Relaxed structures from a DFT study of an adlayer of SiH3 on W(110)

They can include metastable forms and reference structures, such as a clean host or a free molecule. Learned potentials proposed many of the starting structures, and made any amorphous part.

A slab (H12Si4W64), relaxed in rev-vdW-DF2 with the first 32 atoms held:
80
Lattice="10.9878 0 0 -3.6626 10.3594 0 0 0 22.5" pbc="T T F"
W 0 0 6
W 2.747 0 6
W 5.494 0 6
W 8.241 0 6
W -0.916 2.59 6
W 1.831 2.59 6
W 4.578 2.59 6
W 7.325 2.59 6
W -1.831 5.18 6
W 0.916 5.18 6
W 3.663 5.18 6
W 6.41 5.18 6
W -2.747 7.769 6
W 0 7.769 6
W 2.747 7.769 6
W 5.494 7.769 6
W 0.916 1.295 8.243
W 3.663 1.295 8.243
W 6.41 1.295 8.243
W 9.156 1.295 8.243
W 0 3.885 8.243
W 2.747 3.885 8.243
W 5.494 3.885 8.243
W 8.241 3.885 8.243
W -0.916 6.475 8.243
W 1.831 6.475 8.243
W 4.578 6.475 8.243
W 7.325 6.475 8.243
W -1.831 9.064 8.243
W 0.916 9.064 8.243
W 3.663 9.064 8.243
W 6.41 9.064 8.243
W 10.984 0.006 10.44
W 3.671 5.168 10.445
W 2.729 0.005 10.492
W 8.243 0.001 10.498
W -0.916 2.594 10.506
W 1.839 2.593 10.488
W 4.585 2.585 10.489
W 7.313 2.582 10.467
W -1.831 5.194 10.472
W 0.907 5.185 10.502
W 6.424 5.173 10.5
W -2.744 7.774 10.512
W 0.013 7.783 10.466
W 2.746 7.757 10.48
W 5.491 7.763 10.492
W 1.824 10.343 10.497
W -1.808 9.062 12.639
W 0.876 1.292 12.677
W 3.694 1.254 12.728
W 6.433 1.282 12.717
W 9.159 1.31 12.667
W 0.021 3.885 12.724
W 2.745 3.947 12.67
W 5.442 3.914 12.727
W 8.26 3.876 12.692
W 4.53 6.435 12.663
W -0.897 6.491 12.699
W 1.82 6.488 12.662
W 0.908 9.064 12.656
W 6.44 9.106 12.674
W 7.259 6.512 12.789
W 3.615 9.072 12.766
H 0.944 1.232 14.528
Si 2.226 2.361 14.542
H -0.972 6.573 14.539
Si 5.153 7.979 14.534
H 6.38 9.183 14.517
H 3.576 1.221 14.57
H 6.366 1.357 14.564
Si 6.986 2.928 14.594
H 5.518 3.842 14.59
Si 8.826 5.343 14.589
H 7.452 6.428 14.627
H 3.781 9.1 14.601
H 2.205 2.521 16.027
H 5.216 7.777 16.012
H 7.134 2.925 16.081
H 8.9 5.241 16.078

A slab (H15Si5W64), relaxed in rev-vdW-DF2 with the first 32 atoms held:
84
Lattice="10.9878 0 0 -3.6626 10.3594 0 0 0 22.5" pbc="T T F"
W 0 0 6
W 2.747 0 6
W 5.494 0 6
W 8.241 0 6
W -0.916 2.59 6
W 1.831 2.59 6
W 4.578 2.59 6
W 7.325 2.59 6
W -1.831 5.18 6
W 0.916 5.18 6
W 3.663 5.18 6
W 6.41 5.18 6
W -2.747 7.769 6
W 0 7.769 6
W 2.747 7.769 6
W 5.494 7.769 6
W 0.916 1.295 8.243
W 3.663 1.295 8.243
W 6.41 1.295 8.243
W 9.156 1.295 8.243
W 0 3.885 8.243
W 2.747 3.885 8.243
W 5.494 3.885 8.243
W 8.241 3.885 8.243
W -0.916 6.475 8.243
W 1.831 6.475 8.243
W 4.578 6.475 8.243
W 7.325 6.475 8.243
W -1.831 9.064 8.243
W 0.916 9.064 8.243
W 3.663 9.064 8.243
W 6.41 9.064 8.243
W 2.756 0.017 10.474
W 8.233 0.005 10.488
W -0.91 2.599 10.498
W 1.839 2.573 10.464
W 4.584 2.604 10.506
W 7.338 2.593 10.463
W 0.911 5.166 10.505
W 3.657 5.196 10.464
W 6.398 5.17 10.483
W 9.15 5.195 10.472
W -2.733 7.771 10.482
W 0 7.763 10.473
W 2.748 7.766 10.491
W 5.506 7.782 10.493
W 7.308 10.35 10.485
W 1.825 10.352 10.477
W 0.911 1.288 12.704
W 6.406 1.319 12.684
W 9.21 1.251 12.721
W -0.004 3.891 12.669
W 2.766 3.874 12.696
W 5.497 3.877 12.686
W 8.248 3.89 12.677
W -0.888 6.437 12.729
W 1.8 6.495 12.724
W 4.582 6.462 12.708
W 7.304 6.463 12.699
W 3.724 9.036 12.715
W -1.835 9.079 12.671
W 0.902 9.052 12.701
W 6.434 9.063 12.696
W 3.703 1.263 12.773
H 8.356 3.833 14.527
H 7.341 6.482 14.549
H 0.973 1.259 14.551
H 3.528 1.251 14.617
H 9.158 1.309 14.574
Si 7.687 2.271 14.574
Si 2.224 2.408 14.599
Si 3.188 5.401 14.597
H -0.971 6.361 14.569
H 4.532 6.436 14.562
H 1.869 6.537 14.578
Si -2.306 7.528 14.574
H 0.995 9.031 14.55
H 3.61 9.094 14.579
Si 2.244 10.166 14.579
H 7.56 2.286 16.063
H 2.162 2.529 16.088
H 3.225 5.277 16.086
H -2.329 7.649 16.065
H 2.179 10.312 16.065

A slab (H15Si5W64), relaxed in rev-vdW-DF2 with the first 32 atoms held:
84
Lattice="10.9878 0 0 -3.6626 10.3594 0 0 0 22.5" pbc="T T F"
W 0 0 6
W 2.747 0 6
W 5.494 0 6
W 8.241 0 6
W -0.916 2.59 6
W 1.831 2.59 6
W 4.578 2.59 6
W 7.325 2.59 6
W -1.831 5.18 6
W 0.916 5.18 6
W 3.663 5.18 6
W 6.41 5.18 6
W -2.747 7.769 6
W 0 7.769 6
W 2.747 7.769 6
W 5.494 7.769 6
W 0.916 1.295 8.243
W 3.663 1.295 8.243
W 6.41 1.295 8.243
W 9.156 1.295 8.243
W 0 3.885 8.243
W 2.747 3.885 8.243
W 5.494 3.885 8.243
W 8.241 3.885 8.243
W -0.916 6.475 8.243
W 1.831 6.475 8.243
W 4.578 6.475 8.243
W 7.325 6.475 8.243
W -1.831 9.064 8.243
W 0.916 9.064 8.243
W 3.663 9.064 8.243
W 6.41 9.064 8.243
W 2.754 0.009 10.482
W 8.238 0.004 10.487
W -0.911 2.602 10.499
W 1.84 2.572 10.466
W 4.582 2.602 10.504
W 7.339 2.596 10.463
W -1.835 5.202 10.483
W 0.918 5.159 10.493
W 3.657 5.195 10.464
W 6.401 5.168 10.49
W -0.01 7.754 10.489
W 2.745 7.764 10.486
W 5.503 7.779 10.49
W 8.231 7.776 10.469
W 1.824 10.353 10.475
W 7.315 10.351 10.488
W 9.214 1.248 12.719
W 0.917 1.308 12.692
W 6.409 1.318 12.684
W -0.021 3.908 12.656
W 2.762 3.88 12.693
W 5.491 3.872 12.688
W 8.242 3.891 12.696
W -0.917 6.466 12.659
W 1.765 6.498 12.714
W 4.589 6.454 12.693
W 7.319 6.455 12.722
W 3.721 9.03 12.708
W -1.819 9.073 12.704
W 0.91 9.066 12.7
W 6.42 9.062 12.73
W 3.703 1.274 12.775
H 0.925 1.345 14.546
H 8.412 3.807 14.533
H 7.432 6.293 14.532
H 4.498 6.479 14.547
H -1.617 9 14.517
H 1.01 9.023 14.543
H 3.529 1.26 14.618
H 9.163 1.291 14.571
Si 7.69 2.256 14.578
Si 2.227 2.421 14.599
Si 3.178 5.418 14.583
H 1.838 6.551 14.564
Si 7.978 7.958 14.601
H 3.631 9.08 14.57
Si 2.261 10.158 14.577
H 7.571 2.279 16.068
H 2.169 2.542 16.088
H 3.21 5.304 16.073
H 8.026 7.925 16.091
H 2.198 10.289 16.064

A slab (H15Si5W64), relaxed in rev-vdW-DF2 with the first 32 atoms held:
84
Lattice="10.9878 0 0 -3.6626 10.3594 0 0 0 22.5" pbc="T T F"
W 0 0 6
W 2.747 0 6
W 5.494 0 6
W 8.241 0 6
W -0.916 2.59 6
W 1.831 2.59 6
W 4.578 2.59 6
W 7.325 2.59 6
W -1.831 5.18 6
W 0.916 5.18 6
W 3.663 5.18 6
W 6.41 5.18 6
W -2.747 7.769 6
W 0 7.769 6
W 2.747 7.769 6
W 5.494 7.769 6
W 0.916 1.295 8.243
W 3.663 1.295 8.243
W 6.41 1.295 8.243
W 9.156 1.295 8.243
W 0 3.885 8.243
W 2.747 3.885 8.243
W 5.494 3.885 8.243
W 8.241 3.885 8.243
W -0.916 6.475 8.243
W 1.831 6.475 8.243
W 4.578 6.475 8.243
W 7.325 6.475 8.243
W -1.831 9.064 8.243
W 0.916 9.064 8.243
W 3.663 9.064 8.243
W 6.41 9.064 8.243
W 2.761 0.014 10.472
W 8.241 0.003 10.497
W 10.979 0.001 10.475
W -0.913 2.601 10.503
W 1.838 2.571 10.468
W 4.582 2.604 10.506
W 7.338 2.594 10.463
W -1.835 5.203 10.483
W 0.916 5.158 10.496
W 3.657 5.194 10.465
W 6.404 5.165 10.485
W -2.752 7.785 10.481
W -0.005 7.751 10.481
W 2.747 7.767 10.488
W 5.504 7.775 10.482
W 1.824 10.353 10.472
W 0.905 1.297 12.7
W 6.406 1.317 12.688
W 9.199 1.275 12.737
W -0.017 3.91 12.659
W 2.761 3.875 12.694
W 5.496 3.875 12.687
W 8.251 3.888 12.7
W -0.919 6.485 12.675
W 1.771 6.494 12.713
W 4.589 6.459 12.689
W 7.322 6.451 12.703
W 3.703 9.031 12.719
W -1.817 9.066 12.667
W 0.894 9.055 12.704
W 6.387 9.087 12.745
W 3.695 1.261 12.768
H 8.357 3.83 14.545
H 4.524 6.448 14.547
H 0.975 9.025 14.547
H 3.521 1.236 14.614
H 0.947 1.324 14.557
H 9.14 1.353 14.592
Si 7.659 2.275 14.591
Si 2.241 2.408 14.601
Si 3.183 5.418 14.581
H 1.831 6.538 14.564
H 7.332 6.484 14.552
Si 7.887 8.095 14.58
H 6.383 8.985 14.589
H 3.565 9.071 14.583
Si 2.23 10.164 14.582
H 7.523 2.301 16.079
H 2.19 2.534 16.09
H 3.209 5.302 16.071
H 8.031 8.102 16.069
H 2.157 10.308 16.067

A slab (H15Si5W64), relaxed in rev-vdW-DF2 with the first 32 atoms held:
84
Lattice="10.9878 0 0 -3.6626 10.3594 0 0 0 22.5" pbc="T T F"
W 0 0 6
W 2.747 0 6
W 5.494 0 6
W 8.241 0 6
W -0.916 2.59 6
W 1.831 2.59 6
W 4.578 2.59 6
W 7.325 2.59 6
W -1.831 5.18 6
W 0.916 5.18 6
W 3.663 5.18 6
W 6.41 5.18 6
W -2.747 7.769 6
W 0 7.769 6
W 2.747 7.769 6
W 5.494 7.769 6
W 0.916 1.295 8.243
W 3.663 1.295 8.243
W 6.41 1.295 8.243
W 9.156 1.295 8.243
W 0 3.885 8.243
W 2.747 3.885 8.243
W 5.494 3.885 8.243
W 8.241 3.885 8.243
W -0.916 6.475 8.243
W 1.831 6.475 8.243
W 4.578 6.475 8.243
W 7.325 6.475 8.243
W -1.831 9.064 8.243
W 0.916 9.064 8.243
W 3.663 9.064 8.243
W 6.41 9.064 8.243
W 2.752 0.011 10.479
W 8.234 0.008 10.488
W -0.91 2.597 10.504
W 1.839 2.574 10.466
W 4.58 2.598 10.501
W 7.341 2.595 10.466
W 0.91 5.164 10.504
W 3.659 5.196 10.462
W 6.396 5.166 10.479
W 9.151 5.186 10.469
W -0.009 7.762 10.477
W 2.747 7.764 10.487
W 5.499 7.785 10.486
W 8.244 7.756 10.481
W 7.315 10.345 10.49
W 1.826 10.356 10.475
W 9.212 1.241 12.723
W 0.912 1.304 12.706
W 6.409 1.324 12.683
W 0.002 3.881 12.673
W 2.771 3.88 12.694
W 5.511 3.89 12.679
W 8.256 3.898 12.696
W -0.888 6.437 12.729
W 1.786 6.5 12.718
W 4.597 6.464 12.709
W 7.3 6.461 12.68
W 3.716 9.035 12.712
W 6.42 9.045 12.691
W -1.831 9.076 12.69
W 0.909 9.06 12.686
W 3.705 1.272 12.777
H 8.395 3.81 14.542
H -1.842 9.035 14.544
H 0.991 9.028 14.533
H 0.951 1.313 14.555
H 3.538 1.259 14.618
H 9.143 1.314 14.581
Si 7.682 2.265 14.582
Si 2.231 2.421 14.601
Si 3.191 5.409 14.593
H -0.871 6.498 14.572
H 1.892 6.547 14.575
H 4.527 6.458 14.56
Si -2.378 7.425 14.572
H 3.614 9.093 14.575
Si 2.24 10.162 14.573
H 7.549 2.281 16.071
H 2.175 2.538 16.09
H 3.236 5.285 16.081
H -2.51 7.4 16.062
H 2.176 10.299 16.059

A slab (H18Si6W64), relaxed in rev-vdW-DF2 with the first 32 atoms held:
88
Lattice="10.9878 0 0 -3.6626 10.3594 0 0 0 22.5" pbc="T T F"
W 0 0 6
W 2.747 0 6
W 5.494 0 6
W 8.241 0 6
W -0.916 2.59 6
W 1.831 2.59 6
W 4.578 2.59 6
W 7.325 2.59 6
W -1.831 5.18 6
W 0.916 5.18 6
W 3.663 5.18 6
W 6.41 5.18 6
W -2.747 7.769 6
W 0 7.769 6
W 2.747 7.769 6
W 5.494 7.769 6
W 0.916 1.295 8.243
W 3.663 1.295 8.243
W 6.41 1.295 8.243
W 9.156 1.295 8.243
W 0 3.885 8.243
W 2.747 3.885 8.243
W 5.494 3.885 8.243
W 8.241 3.885 8.243
W -0.916 6.475 8.243
W 1.831 6.475 8.243
W 4.578 6.475 8.243
W 7.325 6.475 8.243
W -1.831 9.064 8.243
W 0.916 9.064 8.243
W 3.663 9.064 8.243
W 6.41 9.064 8.243
W 5.49 0.003 10.495
W 10.98 0.003 10.493
W -0.913 2.605 10.479
W 1.822 2.578 10.478
W 4.586 2.592 10.469
W 7.321 2.584 10.484
W -1.823 5.188 10.493
W 0.925 5.181 10.473
W 3.66 5.17 10.492
W 6.417 5.188 10.481
W 0.012 7.778 10.47
W 2.744 7.759 10.476
W 5.499 7.775 10.478
W 8.233 7.77 10.473
W -0.927 10.35 10.467
W 4.567 10.354 10.473
W 0.956 1.28 12.735
W 3.663 1.295 12.67
W 9.159 1.298 12.678
W 0.014 3.912 12.73
W 2.745 3.871 12.708
W 5.508 3.895 12.699
W 8.229 3.878 12.723
W -0.907 6.48 12.67
W 1.789 6.485 12.722
W 4.598 6.476 12.694
W 7.304 6.501 12.722
W 0.945 9.016 12.72
W 6.432 9.04 12.73
W -1.858 9.062 12.693
W 3.64 9.062 12.689
W 6.434 1.282 12.769
H 5.647 3.816 14.536
H 4.55 6.451 14.549
H -1.763 9.029 14.543
H 3.725 9.016 14.536
H 0.852 1.399 14.602
H 6.282 1.395 14.614
Si -0.627 2.258 14.592
Si 4.786 2.34 14.583
H 0.161 3.775 14.568
H 8.134 4.006 14.568
Si 3.175 5.464 14.594
Si 8.791 5.583 14.593
H 7.291 6.419 14.584
H 1.849 6.562 14.582
H 0.813 9.055 14.587
H 6.299 9.078 14.59
Si -0.504 10.155 14.573
Si 4.952 10.177 14.579
H -0.792 2.301 16.078
H 4.649 2.384 16.071
H 3.23 5.305 16.081
H 8.952 5.565 16.082
H -0.582 10.326 16.056
H 4.873 10.324 16.064

A slab (H18Si6W64), relaxed in rev-vdW-DF2 with the first 32 atoms held:
88
Lattice="10.9878 0 0 -3.6626 10.3594 0 0 0 22.5" pbc="T T F"
W 0 0 6
W 2.747 0 6
W 5.494 0 6
W 8.241 0 6
W -0.916 2.59 6
W 1.831 2.59 6
W 4.578 2.59 6
W 7.325 2.59 6
W -1.831 5.18 6
W 0.916 5.18 6
W 3.663 5.18 6
W 6.41 5.18 6
W -2.747 7.769 6
W 0 7.769 6
W 2.747 7.769 6
W 5.494 7.769 6
W 0.916 1.295 8.243
W 3.663 1.295 8.243
W 6.41 1.295 8.243
W 9.156 1.295 8.243
W 0 3.885 8.243
W 2.747 3.885 8.243
W 5.494 3.885 8.243
W 8.241 3.885 8.243
W -0.916 6.475 8.243
W 1.831 6.475 8.243
W 4.578 6.475 8.243
W 7.325 6.475 8.243
W -1.831 9.064 8.243
W 0.916 9.064 8.243
W 3.663 9.064 8.243
W 6.41 9.064 8.243
W 2.75 0.011 10.478
W 8.243 0.006 10.483
W -0.906 2.595 10.48
W 1.84 2.601 10.488
W 4.592 2.581 10.489
W 7.336 2.595 10.477
W -1.821 5.18 10.478
W 0.905 5.18 10.477
W 3.672 5.189 10.465
W 6.4 5.171 10.465
W -0.01 7.764 10.48
W 2.736 7.764 10.477
W 5.48 7.778 10.489
W 8.232 7.758 10.488
W 7.322 10.348 10.478
W 1.829 10.353 10.483
W 0.903 1.282 12.685
W 6.408 1.306 12.725
W 9.164 1.296 12.698
W -0.021 3.899 12.743
W 2.764 3.901 12.665
W 5.45 3.919 12.711
W 8.266 3.884 12.693
W 4.622 6.44 12.711
W -0.894 6.46 12.743
W 1.807 6.476 12.693
W 7.308 6.458 12.665
W -1.818 9.077 12.685
W 0.908 9.064 12.698
W 3.664 9.054 12.725
W 3.621 1.338 12.751
W 6.451 9.022 12.751
H 9.336 1.206 14.538
H 0.92 1.304 14.533
H -1.836 9.057 14.533
H 0.736 9.154 14.538
Si 5.161 0.307 14.606
H 3.697 1.187 14.617
Si 1.489 2.905 14.568
Si 6.859 2.873 14.602
H -0.017 3.789 14.593
H 5.53 3.943 14.584
H 8.171 3.918 14.553
H 1.899 6.445 14.553
H 4.543 6.417 14.584
H -0.898 6.569 14.594
Si -2.404 7.455 14.568
Si 3.213 7.486 14.602
H 6.374 9.172 14.617
Si 4.91 10.053 14.606
H 5.329 0.249 16.092
H 6.926 2.716 16.088
H 1.674 2.902 16.053
H -2.589 7.457 16.053
H 3.147 7.643 16.088
H 4.743 10.111 16.092

A slab (H18Si6W64), relaxed in rev-vdW-DF2 with the first 32 atoms held:
88
Lattice="10.9878 0 0 -3.6626 10.3594 0 0 0 22.5" pbc="T T F"
W 0 0 6
W 2.747 0 6
W 5.494 0 6
W 8.241 0 6
W -0.916 2.59 6
W 1.831 2.59 6
W 4.578 2.59 6
W 7.325 2.59 6
W -1.831 5.18 6
W 0.916 5.18 6
W 3.663 5.18 6
W 6.41 5.18 6
W -2.747 7.769 6
W 0 7.769 6
W 2.747 7.769 6
W 5.494 7.769 6
W 0.916 1.295 8.243
W 3.663 1.295 8.243
W 6.41 1.295 8.243
W 9.156 1.295 8.243
W 0 3.885 8.243
W 2.747 3.885 8.243
W 5.494 3.885 8.243
W 8.241 3.885 8.243
W -0.916 6.475 8.243
W 1.831 6.475 8.243
W 4.578 6.475 8.243
W 7.325 6.475 8.243
W -1.831 9.064 8.243
W 0.916 9.064 8.243
W 3.663 9.064 8.243
W 6.41 9.064 8.243
W 0.002 0.009 10.48
W 5.497 0.003 10.492
W -0.908 2.599 10.468
W 1.835 2.584 10.491
W 4.59 2.597 10.472
W 7.33 2.587 10.493
W -1.831 5.178 10.48
W 0.92 5.187 10.476
W 3.656 5.167 10.461
W 6.42 5.178 10.474
W -0.006 7.776 10.494
W 2.736 7.764 10.476
W 5.487 7.764 10.489
W 8.231 7.765 10.482
W -0.919 10.35 10.477
W 4.574 10.347 10.478
W 0.872 1.317 12.738
W 3.66 1.292 12.673
W 9.149 1.298 12.678
W 0.009 3.888 12.691
W 2.712 3.937 12.719
W 5.517 3.892 12.691
W 8.218 3.907 12.731
W 7.358 6.445 12.716
W -0.925 6.48 12.716
W 1.859 6.467 12.691
W 4.546 6.476 12.654
W 3.655 9.049 12.726
W -1.843 9.065 12.692
W 0.933 9.064 12.746
W 6.424 9.074 12.716
W 6.368 1.316 12.754
H 0.001 3.855 14.541
H 5.4 3.951 14.54
H -1.909 9.146 14.542
Si 2.454 0.33 14.587
Si 7.97 0.329 14.598
H 0.981 1.194 14.605
H 6.486 1.192 14.616
Si 4.173 2.794 14.57
Si 9.68 2.785 14.582
H 2.841 3.905 14.581
H 8.323 3.873 14.593
H 7.338 6.518 14.576
H -1 6.568 14.557
Si 0.498 7.373 14.629
Si 5.844 7.363 14.575
H 6.525 8.939 14.557
H 0.921 9.046 14.588
H 3.597 9.143 14.573
H 2.623 0.286 16.072
H 8.132 0.293 16.084
H 4.245 2.638 16.055
H 9.753 2.635 16.067
H 0.491 7.387 16.124
H 5.687 7.394 16.064

A slab (H18Si6W64), relaxed in rev-vdW-DF2 with the first 32 atoms held:
88
Lattice="10.9878 0 0 -3.6626 10.3594 0 0 0 22.5" pbc="T T F"
W 0 0 6
W 2.747 0 6
W 5.494 0 6
W 8.241 0 6
W -0.916 2.59 6
W 1.831 2.59 6
W 4.578 2.59 6
W 7.325 2.59 6
W -1.831 5.18 6
W 0.916 5.18 6
W 3.663 5.18 6
W 6.41 5.18 6
W -2.747 7.769 6
W 0 7.769 6
W 2.747 7.769 6
W 5.494 7.769 6
W 0.916 1.295 8.243
W 3.663 1.295 8.243
W 6.41 1.295 8.243
W 9.156 1.295 8.243
W 0 3.885 8.243
W 2.747 3.885 8.243
W 5.494 3.885 8.243
W 8.241 3.885 8.243
W -0.916 6.475 8.243
W 1.831 6.475 8.243
W 4.578 6.475 8.243
W 7.325 6.475 8.243
W -1.831 9.064 8.243
W 0.916 9.064 8.243
W 3.663 9.064 8.243
W 6.41 9.064 8.243
W 0.009 0.008 10.505
W 2.762 0.003 10.463
W 8.251 0.007 10.484
W 1.827 2.585 10.495
W 4.587 2.584 10.492
W 7.333 2.591 10.477
W 10.06 2.601 10.463
W -1.821 5.184 10.474
W 0.904 5.173 10.484
W 3.656 5.175 10.483
W 6.397 5.165 10.457
W -0.008 7.764 10.498
W 2.738 7.769 10.47
W 5.484 7.777 10.482
W 8.232 7.763 10.487
W 1.834 10.351 10.486
W 7.306 6.454 12.64
W 0.921 1.3 12.654
W 3.613 1.331 12.699
W 6.425 1.286 12.74
W 9.191 1.298 12.703
W -0.007 3.859 12.692
W 2.785 3.866 12.729
W 5.471 3.917 12.716
W 8.252 3.903 12.678
W 4.627 6.44 12.712
W 1.833 6.477 12.707
W 3.672 9.045 12.701
W -1.83 9.114 12.686
W 0.92 9.096 12.736
W -0.937 6.446 12.802
W 6.442 9.022 12.774
H 0.527 7.424 13.711
H 9.413 1.21 14.529
H 0.112 3.748 14.54
H 8.251 3.897 14.537
Si -2.582 7.563 14.546
H -1.837 9.124 14.522
Si 5.069 0.45 14.631
H 3.59 1.291 14.574
Si 6.896 2.897 14.595
H 2.695 3.871 14.597
H 5.54 3.948 14.585
Si 1.339 4.918 14.592
H 4.595 6.482 14.586
H -1.101 6.558 14.627
Si 3.198 7.465 14.578
H 6.331 9.175 14.626
H 0.74 9.274 14.574
Si 4.86 10.088 14.592
H 8.251 7.586 16.033
H 5.199 0.419 16.122
H 6.968 2.742 16.081
H 1.242 5.094 16.071
H 3.039 7.555 16.064
H 4.703 10.163 16.077

A slab (H21Si7W64), relaxed in rev-vdW-DF2 with the first 32 atoms held:
92
Lattice="10.9878 0 0 -3.6626 10.3594 0 0 0 22.5" pbc="T T F"
W 0 0 6
W 2.747 0 6
W 5.494 0 6
W 8.241 0 6
W -0.916 2.59 6
W 1.831 2.59 6
W 4.578 2.59 6
W 7.325 2.59 6
W -1.831 5.18 6
W 0.916 5.18 6
W 3.663 5.18 6
W 6.41 5.18 6
W -2.747 7.769 6
W 0 7.769 6
W 2.747 7.769 6
W 5.494 7.769 6
W 0.916 1.295 8.243
W 3.663 1.295 8.243
W 6.41 1.295 8.243
W 9.156 1.295 8.243
W 0 3.885 8.243
W 2.747 3.885 8.243
W 5.494 3.885 8.243
W 8.241 3.885 8.243
W -0.916 6.475 8.243
W 1.831 6.475 8.243
W 4.578 6.475 8.243
W 7.325 6.475 8.243
W -1.831 9.064 8.243
W 0.916 9.064 8.243
W 3.663 9.064 8.243
W 6.41 9.064 8.243
W 2.744 0.002 10.478
W 5.492 0.007 10.485
W 1.826 2.593 10.501
W 4.572 2.598 10.483
W 7.32 2.58 10.472
W 10.059 2.586 10.474
W -1.828 5.193 10.491
W 0.924 5.187 10.464
W 3.66 5.171 10.478
W 6.418 5.182 10.482
W 0.007 7.784 10.463
W 2.755 7.778 10.466
W 5.499 7.769 10.489
W 8.23 7.773 10.493
W 4.584 10.344 10.48
W -3.659 10.355 10.499
W 0.908 1.292 12.739
W 3.673 1.294 12.731
W 6.449 1.275 12.706
W 9.144 1.287 12.686
W -0.017 3.899 12.696
W 5.498 3.88 12.691
W 8.225 3.868 12.705
W 4.573 6.436 12.671
W -0.921 6.488 12.706
W 1.813 6.496 12.66
W 7.291 6.467 12.74
W 0.952 9.037 12.7
W -1.8 9.056 12.714
W 3.628 9.082 12.705
W 2.764 3.916 12.768
W 6.44 9.076 12.782
H 2.372 2.221 13.734
H 9.142 1.299 14.535
H 5.541 3.832 14.546
H 8.071 3.937 14.528
H 4.506 6.356 14.515
H 1.853 6.519 14.507
H 6.449 1.342 14.589
H 0.719 1.371 14.58
Si 5.004 2.24 14.612
Si -0.606 2.44 14.585
H 2.702 4.141 14.603
Si 1.145 4.994 14.581
Si 8.807 5.516 14.6
H 7.265 6.256 14.581
Si 4.921 7.995 14.58
H 0.994 9.026 14.57
H 3.56 9.05 14.567
H 6.3 9.406 14.573
Si -0.398 10.008 14.609
Si -2.922 9.069 14.957
H 8.049 7.879 15.875
H -3.119 10.191 15.944
H 4.825 2.272 16.095
H -0.685 2.578 16.072
H 1.008 5.011 16.07
H 8.925 5.413 16.09
H 5.141 7.998 16.054
H -0.416 10.159 16.1

A slab (H21Si7W64), relaxed in rev-vdW-DF2 with the first 32 atoms held:
92
Lattice="10.9878 0 0 -3.6626 10.3594 0 0 0 22.5" pbc="T T F"
W 0 0 6
W 2.747 0 6
W 5.494 0 6
W 8.241 0 6
W -0.916 2.59 6
W 1.831 2.59 6
W 4.578 2.59 6
W 7.325 2.59 6
W -1.831 5.18 6
W 0.916 5.18 6
W 3.663 5.18 6
W 6.41 5.18 6
W -2.747 7.769 6
W 0 7.769 6
W 2.747 7.769 6
W 5.494 7.769 6
W 0.916 1.295 8.243
W 3.663 1.295 8.243
W 6.41 1.295 8.243
W 9.156 1.295 8.243
W 0 3.885 8.243
W 2.747 3.885 8.243
W 5.494 3.885 8.243
W 8.241 3.885 8.243
W -0.916 6.475 8.243
W 1.831 6.475 8.243
W 4.578 6.475 8.243
W 7.325 6.475 8.243
W -1.831 9.064 8.243
W 0.916 9.064 8.243
W 3.663 9.064 8.243
W 6.41 9.064 8.243
W 8.248 0.009 10.47
W 1.835 2.596 10.484
W 4.577 2.59 10.485
W 7.33 2.594 10.46
W 10.063 2.582 10.463
W -1.823 5.187 10.489
W 0.907 5.171 10.488
W 3.654 5.186 10.485
W 6.413 5.179 10.482
W -2.741 7.763 10.487
W 0.004 7.763 10.491
W 2.739 7.769 10.465
W 5.49 7.767 10.479
W -0.919 10.349 10.494
W -3.653 10.352 10.482
W 1.82 10.354 10.479
W 0.949 1.286 12.716
W 3.65 1.337 12.721
W 6.428 1.312 12.693
W 9.166 1.253 12.699
W 0.012 3.83 12.738
W 2.793 3.881 12.728
W 5.449 3.919 12.708
W 8.24 3.885 12.719
W -0.916 6.485 12.724
W 1.835 6.48 12.733
W 4.62 6.451 12.712
W 7.294 6.493 12.715
W 6.435 9.024 12.677
W -1.826 9.053 12.727
W 0.896 9.086 12.721
W 3.653 9.08 12.684
H 9.475 2.972 13.758
H 0.465 2.524 14.047
H 9.358 1.102 14.535
H 1.591 6.622 14.532
H 6.353 8.991 14.54
Si 5.166 0.373 14.595
H 3.799 1.396 14.562
Si 6.861 2.897 14.581
H 2.732 3.892 14.596
H 5.475 3.886 14.583
Si 1.266 4.802 14.588
Si 8.675 5.438 14.617
H 4.643 6.504 14.576
H 7.347 6.486 14.601
H -1.077 6.605 14.569
Si 3.282 7.561 14.566
H -1.804 8.952 14.622
H 0.779 9.183 14.564
Si 4.957 9.958 14.59
Si 1.406 0.138 14.95
H 2.511 0.397 15.935
H -3.436 10.276 15.863
H 3.077 7.576 16.046
H 5.326 0.33 16.081
H 7.019 2.817 16.069
H 1.179 4.955 16.073
H 8.781 5.264 16.097
H 4.798 10.005 16.076
